Relaxed structures from a DFT study of HfCp(NMe2)3 adsorbed on Si0.5Ge0.5(100)-(2×1), with one Cl on each dimer atom

They can include metastable forms and reference structures, such as a clean host or a free molecule. Learned potentials proposed many of the starting structures, and made any amorphous part.

A slab (C11Cl8Ge28H39HfN3Si28), relaxed in r2SCAN+rVV10 with the first 32 atoms held:
118
Lattice="11.0667 0 0 0 11.0667 0 0 0 35" pbc="T T F"
H 3.596 0.844 5.008
H 9.13 0.837 5.006
H 4.705 1.918 5.013
H 10.255 1.961 5.027
H 0.814 3.579 5.035
H 6.37 3.603 5.013
H 1.926 4.693 5.019
H 7.489 4.716 5.039
H 9.122 6.337 5.039
H 3.593 6.367 5
H 4.722 7.495 5.027
H 10.248 7.492 5.04
H 0.82 9.111 5.042
H 6.348 9.117 5.04
H 1.931 10.231 5.012
H 7.464 10.232 5.009
Ge 2.767 0 5.954
Ge 8.3 0 5.954
Si 0 2.767 5.954
Ge 5.533 2.767 5.954
Ge 2.767 5.533 5.954
Si 8.3 5.533 5.954
Si 0 8.3 5.954
Si 5.533 8.3 5.954
Si 1.383 1.383 7.337
Ge 6.917 1.383 7.337
Si 4.15 4.15 7.337
Ge 9.683 4.15 7.337
Si 1.383 6.917 7.337
Si 6.917 6.917 7.337
Ge 4.15 9.683 7.337
Ge 9.683 9.683 7.337
Si 2.724 2.806 8.667
Si 0.046 5.514 8.696
Ge 5.537 5.532 8.717
Ge 2.754 8.28 8.736
Si 8.259 8.3 8.682
Si 5.546 11.047 8.708
Ge 0.001 0.043 8.756
Ge 8.33 2.744 8.78
Ge 4.114 1.383 9.982
Ge 9.661 6.895 9.989
Si 1.366 4.13 10.119
Si 6.937 4.165 10.064
Si 1.399 9.701 10.059
Si 9.714 1.4 10.214
Ge 4.165 6.922 10.21
Ge 6.902 9.663 10.154
Ge 5.537 2.77 11.365
Si 8.279 5.542 11.379
Ge 11.059 8.316 11.367
Si 2.77 11.058 11.369
Si 0.034 2.769 11.56
Ge 2.728 5.494 11.591
Si 5.538 8.306 11.632
Ge 8.335 11.058 11.608
Si 1.434 1.301 12.813
Si 4.1 9.769 12.84
Ge 6.834 1.411 12.925
Ge 4.218 4.096 12.928
Ge 9.655 4.227 12.862
Si 6.97 6.848 12.857
Ge 1.301 6.966 12.93
Si 9.77 9.624 12.885
Si 5.012 0.443 14.118
Ge 3.27 2.179 14.107
Ge 7.761 3.321 14.129
Si 6.037 5.086 14.117
Si 10.555 6.03 14.148
Ge 8.823 7.777 14.093
Ge 2.246 8.895 14.099
Si 0.472 10.615 14.056
Cl 10.991 0.111 15.954
Cl 5.538 5.594 16.037
Cl 5.485 10.989 16.044
Cl 11.025 5.521 16.075
Cl 8.293 8.313 16.127
Cl 2.731 2.654 16.151
Cl 8.257 2.847 16.183
Cl 2.749 8.513 16.169
H 5.652 8.176 17.46
H 0.406 8.007 17.78
H 1.78 0.377 18.092
H 4.408 7.31 18.368
H 6.696 10.153 18.412
H 2.041 6.35 18.535
C 5.315 7.909 18.473
H 0.369 9.607 18.52
H 4.303 1.045 18.652
C 0.514 8.549 18.729
H 6.096 7.269 18.914
C 2.199 0.47 19.083
N 1.805 8.301 19.334
N 5.08 9.09 19.277
C 3.534 0.826 19.378
H 10.762 8.209 19.384
C 6.298 9.86 19.396
C 1.996 6.868 19.505
H 7.09 9.275 19.89
H 2.92 6.652 20.048
H 6.143 10.767 19.98
H 1.167 6.422 20.076
Hf 3.271 9.486 20.146
C 1.523 0.248 20.309
H 0.491 11.017 20.423
C 3.69 0.805 20.783
H 4.596 1.02 21.33
C 2.443 0.454 21.36
H 5.627 8.332 21.888
N 3.545 8.544 21.944
H 1.482 8.589 22.342
H 2.24 0.35 22.415
C 4.795 8.193 22.579
C 2.426 8.34 22.836
H 4.796 7.141 22.903
H 2.359 7.291 23.162
H 4.988 8.802 23.477
H 2.501 8.956 23.748

A slab (C11Cl8Ge28H39HfN3Si28), relaxed in r2SCAN+rVV10 with the first 32 atoms held:
118
Lattice="11.0667 0 0 0 11.0667 0 0 0 35" pbc="T T F"
H 3.596 0.844 5.008
H 9.13 0.837 5.006
H 4.705 1.918 5.013
H 10.255 1.961 5.027
H 0.814 3.579 5.035
H 6.37 3.603 5.013
H 1.926 4.693 5.019
H 7.489 4.716 5.039
H 9.122 6.337 5.039
H 3.593 6.367 5
H 4.722 7.495 5.027
H 10.248 7.492 5.04
H 0.82 9.111 5.042
H 6.348 9.117 5.04
H 1.931 10.231 5.012
H 7.464 10.232 5.009
Ge 2.767 0 5.954
Ge 8.3 0 5.954
Si 0 2.767 5.954
Ge 5.533 2.767 5.954
Ge 2.767 5.533 5.954
Si 8.3 5.533 5.954
Si 0 8.3 5.954
Si 5.533 8.3 5.954
Si 1.383 1.383 7.337
Ge 6.917 1.383 7.337
Si 4.15 4.15 7.337
Ge 9.683 4.15 7.337
Si 1.383 6.917 7.337
Si 6.917 6.917 7.337
Ge 4.15 9.683 7.337
Ge 9.683 9.683 7.337
Si 2.725 2.804 8.668
Si 0.046 5.514 8.697
Ge 5.537 5.532 8.718
Ge 2.753 8.28 8.733
Si 8.259 8.301 8.682
Si 5.547 11.047 8.709
Ge 0.001 0.044 8.758
Ge 8.331 2.744 8.779
Ge 4.115 1.382 9.985
Ge 9.66 6.897 9.988
Si 1.364 4.125 10.119
Si 6.939 4.164 10.063
Si 1.401 9.7 10.057
Si 9.713 1.402 10.216
Ge 4.163 6.924 10.208
Ge 6.906 9.666 10.156
Ge 5.54 2.771 11.366
Si 8.281 5.541 11.378
Ge 11.056 8.321 11.364
Si 2.77 11.055 11.371
Si 0.031 2.767 11.566
Ge 2.726 5.493 11.585
Si 5.539 8.308 11.627
Ge 8.338 11.062 11.615
Si 1.431 1.292 12.817
Si 6.967 6.848 12.846
Si 4.106 9.77 12.845
Ge 6.835 1.416 12.933
Ge 4.22 4.101 12.922
Ge 9.653 4.23 12.868
Ge 1.292 6.96 12.919
Si 9.776 9.629 12.892
Si 5.012 0.448 14.13
Ge 3.267 2.183 14.092
Ge 7.755 3.334 14.134
Si 6.028 5.099 14.121
Ge 8.812 7.783 14.082
Ge 2.253 8.875 14.085
Si 0.484 10.604 14.08
Si 10.546 6.039 14.157
Cl 11.055 0.061 15.998
Cl 5.524 5.613 16.041
Cl 2.683 2.69 16.115
Cl 11.009 5.565 16.09
Cl 8.245 8.328 16.099
Cl 2.798 8.379 16.124
Cl 5.479 11.024 16.063
Cl 8.261 2.875 16.188
H 2.888 5.388 17.413
H 5.894 7.966 17.799
H 5.079 3.468 17.985
H 7.503 6.137 18.037
C 2.571 5.412 18.446
H 6.384 2.452 18.596
H 4.705 1.888 18.694
C 5.351 2.776 18.789
H 2.295 3.254 18.944
H 2.535 7.592 18.903
C 5.646 7.798 18.858
H 4.634 8.169 19.027
C 7.148 5.972 19.064
C 2.252 4.29 19.248
N 5.768 6.402 19.228
C 2.393 6.575 19.234
H 7.256 4.911 19.294
H 6.33 8.428 19.449
H 7.826 6.538 19.724
N 5.226 3.405 20.088
Hf 4.359 5.24 20.203
C 1.893 4.762 20.533
C 1.978 6.175 20.52
H 6.652 2.173 21.038
H 4.987 1.587 21.144
C 5.606 2.498 21.148
H 1.616 4.146 21.376
H 1.775 6.833 21.351
H 6.67 5.679 21.742
H 5.495 2.979 22.12
N 4.606 5.608 22.193
C 5.991 5.819 22.587
H 6.152 6.835 22.978
H 2.702 5.534 23.077
C 3.739 5.737 23.34
H 6.292 5.112 23.374
H 3.789 6.746 23.778
H 4.027 5.032 24.134

A slab (C11Cl8Ge28H39HfN3Si28), relaxed in r2SCAN+rVV10 with the first 32 atoms held:
118
Lattice="11.0667 0 0 0 11.0667 0 0 0 35" pbc="T T F"
H 3.596 0.844 5.008
H 9.13 0.837 5.006
H 4.705 1.918 5.013
H 10.255 1.961 5.027
H 0.814 3.579 5.035
H 6.37 3.603 5.013
H 1.926 4.693 5.019
H 7.489 4.716 5.039
H 9.122 6.337 5.039
H 3.593 6.367 5
H 4.722 7.495 5.027
H 10.248 7.492 5.04
H 0.82 9.111 5.042
H 6.348 9.117 5.04
H 1.931 10.231 5.012
H 7.464 10.232 5.009
Ge 2.767 0 5.954
Ge 8.3 0 5.954
Si 0 2.767 5.954
Ge 5.533 2.767 5.954
Ge 2.767 5.533 5.954
Si 8.3 5.533 5.954
Si 0 8.3 5.954
Si 5.533 8.3 5.954
Si 1.383 1.383 7.337
Ge 6.917 1.383 7.337
Si 4.15 4.15 7.337
Ge 9.683 4.15 7.337
Si 1.383 6.917 7.337
Si 6.917 6.917 7.337
Ge 4.15 9.683 7.337
Ge 9.683 9.683 7.337
Si 2.725 2.804 8.667
Si 0.047 5.513 8.697
Ge 5.537 5.533 8.717
Ge 2.753 8.281 8.736
Si 8.259 8.3 8.682
Si 5.546 11.047 8.71
Ge 0.001 0.043 8.757
Ge 8.331 2.743 8.78
Ge 4.114 1.382 9.986
Ge 9.661 6.896 9.987
Si 1.366 4.125 10.119
Si 6.937 4.163 10.062
Si 1.4 9.701 10.061
Si 9.713 1.399 10.216
Ge 4.165 6.924 10.209
Ge 6.905 9.664 10.156
Ge 5.537 2.772 11.366
Si 8.281 5.54 11.373
Ge 11.053 8.321 11.367
Si 2.769 11.056 11.375
Si 0.034 2.764 11.562
Ge 2.73 5.491 11.586
Si 5.54 8.308 11.631
Ge 8.336 11.058 11.616
Si 1.431 1.294 12.822
Si 6.972 6.846 12.847
Si 4.105 9.771 12.848
Ge 6.83 1.412 12.927
Ge 4.223 4.103 12.929
Ge 9.653 4.224 12.858
Ge 1.295 6.959 12.916
Si 9.773 9.626 12.899
Si 5.008 0.451 14.133
Ge 3.263 2.191 14.102
Ge 7.759 3.323 14.126
Si 6.044 5.095 14.12
Si 10.553 6.026 14.145
Ge 8.818 7.773 14.092
Ge 2.248 8.878 14.083
Si 0.482 10.604 14.079
Cl 0.002 0.049 16.006
Cl 5.572 5.615 16.041
Cl 2.673 2.726 16.118
Cl 11.021 5.505 16.068
Cl 8.267 8.306 16.116
Cl 2.767 8.402 16.134
Cl 5.485 11.012 16.059
Cl 8.259 2.845 16.176
H 2.754 5.711 17.377
H 11.063 2.562 17.546
C 3.166 5.685 18.375
H 0.692 7.461 18.352
H 3.997 3.619 18.508
H 10.243 3.832 18.468
H 10.018 7.206 18.466
C 10.802 2.901 18.56
H 1.953 1.392 18.657
H 10.132 2.137 18.988
C 3.817 4.576 18.975
C 10.944 7.281 19.053
H 2.708 7.715 19.177
C 3.141 6.737 19.32
N 0.905 3.091 19.386
C 1.61 1.843 19.601
H 10.843 8.166 19.701
N 0.098 6.076 19.822
H 9.101 5.63 19.97
H 0.965 1.103 20.099
H 2.486 1.992 20.24
Hf 1.663 4.814 20.178
C 4.18 4.945 20.291
C 3.762 6.282 20.501
C 9.982 5.771 20.613
H 4.679 4.314 21.012
H 10.113 4.853 21.192
H 9.748 6.578 21.323
H 3.893 6.859 21.403
H 0.084 2.916 21.86
N 1.673 4.268 22.171
C 0.689 3.322 22.671
H 3.28 5.392 22.943
H 1.178 2.477 23.18
C 2.509 4.699 23.272
H 0.014 3.788 23.406
H 3.007 3.843 23.754
H 1.92 5.202 24.054

A slab (C11Cl8Ge28H39HfN3Si28), relaxed in r2SCAN+rVV10 with the first 32 atoms held:
118
Lattice="11.0667 0 0 0 11.0667 0 0 0 35" pbc="T T F"
H 3.596 0.844 5.008
H 9.13 0.837 5.006
H 4.705 1.918 5.013
H 10.255 1.961 5.027
H 0.814 3.579 5.035
H 6.37 3.603 5.013
H 1.926 4.693 5.019
H 7.489 4.716 5.039
H 9.122 6.337 5.039
H 3.593 6.367 5
H 4.722 7.495 5.027
H 10.248 7.492 5.04
H 0.82 9.111 5.042
H 6.348 9.117 5.04
H 1.931 10.231 5.012
H 7.464 10.232 5.009
Ge 2.767 0 5.954
Ge 8.3 0 5.954
Si 0 2.767 5.954
Ge 5.533 2.767 5.954
Ge 2.767 5.533 5.954
Si 8.3 5.533 5.954
Si 0 8.3 5.954
Si 5.533 8.3 5.954
Si 1.383 1.383 7.337
Ge 6.917 1.383 7.337
Si 4.15 4.15 7.337
Ge 9.683 4.15 7.337
Si 1.383 6.917 7.337
Si 6.917 6.917 7.337
Ge 4.15 9.683 7.337
Ge 9.683 9.683 7.337
Si 2.724 2.804 8.665
Si 0.046 5.514 8.697
Ge 5.537 5.534 8.716
Ge 2.752 8.281 8.736
Si 8.258 8.301 8.68
Si 5.546 11.048 8.709
Ge 0.002 0.043 8.757
Ge 8.331 2.744 8.78
Ge 4.111 1.381 9.983
Ge 9.658 6.899 9.987
Si 1.364 4.124 10.118
Si 6.937 4.166 10.062
Si 1.399 9.701 10.061
Si 9.715 1.399 10.216
Ge 4.164 6.923 10.209
Ge 6.906 9.664 10.155
Ge 5.53 2.777 11.359
Si 8.28 5.543 11.376
Ge 11.048 8.325 11.366
Si 2.77 11.055 11.375
Si 0.036 2.763 11.565
Ge 2.725 5.49 11.585
Si 5.539 8.308 11.629
Ge 8.341 11.058 11.613
Si 1.433 1.289 12.824
Si 6.969 6.85 12.849
Si 4.105 9.768 12.847
Ge 6.826 1.414 12.909
Ge 4.214 4.099 12.929
Ge 9.658 4.23 12.86
Ge 1.29 6.961 12.909
Si 9.776 9.632 12.905
Si 5.02 0.446 14.126
Ge 3.268 2.18 14.107
Ge 7.749 3.329 14.101
Si 6.033 5.097 14.114
Si 10.551 6.035 14.149
Ge 8.816 7.779 14.091
Ge 2.25 8.868 14.083
Si 0.488 10.606 14.093
Cl 0.02 0.076 16.016
Cl 5.564 5.605 16.043
Cl 5.543 10.998 16.039
Cl 2.685 2.685 16.133
Cl 11.004 5.539 16.083
Cl 2.784 8.309 16.106
Cl 8.283 8.31 16.123
Cl 8.224 2.83 16.155
H 2.958 -0.001 17.503
H 8.806 10.799 17.745
H 10.316 3.151 17.899
H 1.683 10.162 18.322
H 8.738 1.354 18.44
C 2.598 10.732 18.486
H 4.02 1.899 18.644
H 1.747 3.805 18.609
H 10.44 9.183 18.594
C 8.898 0.304 18.679
C 10.667 3.296 18.91
H 3.358 10.044 18.89
N 10.184 0.098 19.305
C 0.918 3.642 19.283
H 8.075 11.041 19.334
N 2.371 0.785 19.375
C 10.395 9.742 19.541
C 3.602 1.518 19.589
H 4.37 0.875 20.044
H 8.852 2.901 20.146
C 9.897 3.163 20.094
H 9.579 9.312 20.141
H 0.261 9.563 20.083
Hf 0.554 1.289 20.151
H 3.449 2.367 20.258
C 0.97 3.7 20.695
C 10.743 3.411 21.195
H 1.839 3.931 21.294
N 0.696 0.458 22.022
H 2.762 0.128 22.082
H 10.462 3.372 22.237
H 9.686 0.625 22.299
C 1.889 0.067 22.734
C 10.588 0.355 22.858
H 1.814 10.098 23.102
H 10.449 10.395 23.229
H 2.073 0.703 23.615
H 10.646 1.012 23.742

The free adsorbate (C11H23HfN3), relaxed in r2SCAN+rVV10:
38
C11H23HfN3
Hf -0.067 0.323 -0.023
C -1.109 2.397 -1.117
C -1.828 2.151 0.079
C -0.947 2.349 1.165
C 0.317 2.718 0.64
C 0.212 2.752 -0.768
H -1.496 2.328 -2.122
H -2.861 1.847 0.148
H -1.187 2.231 2.211
H 1.203 2.927 1.222
H 1.006 2.984 -1.461
C -1.429 -2.328 -0.537
N -1.478 -0.909 -0.858
C -2.592 -0.658 -1.746
H -2.369 -2.664 -0.072
H -1.282 -2.939 -1.441
H -0.615 -2.546 0.156
H -2.675 0.398 -1.994
H -2.487 -1.215 -2.689
H -3.545 -0.977 -1.294
C 1.516 -1.083 2.32
N 0.269 -0.626 1.752
C -0.829 -0.798 2.679
H 2.326 -0.967 1.6
H 1.783 -0.526 3.232
H 1.461 -2.146 2.603
H -0.686 -0.223 3.608
H -1.774 -0.476 2.23
H -0.95 -1.853 2.967
C 2.907 0.746 -0.974
N 1.704 -0.057 -0.962
C 1.898 -1.265 -1.744
H 3.174 1.068 -1.993
H 2.795 1.638 -0.357
H 3.766 0.181 -0.582
H 0.994 -1.875 -1.754
H 2.717 -1.877 -1.337
H 2.156 -1.032 -2.788
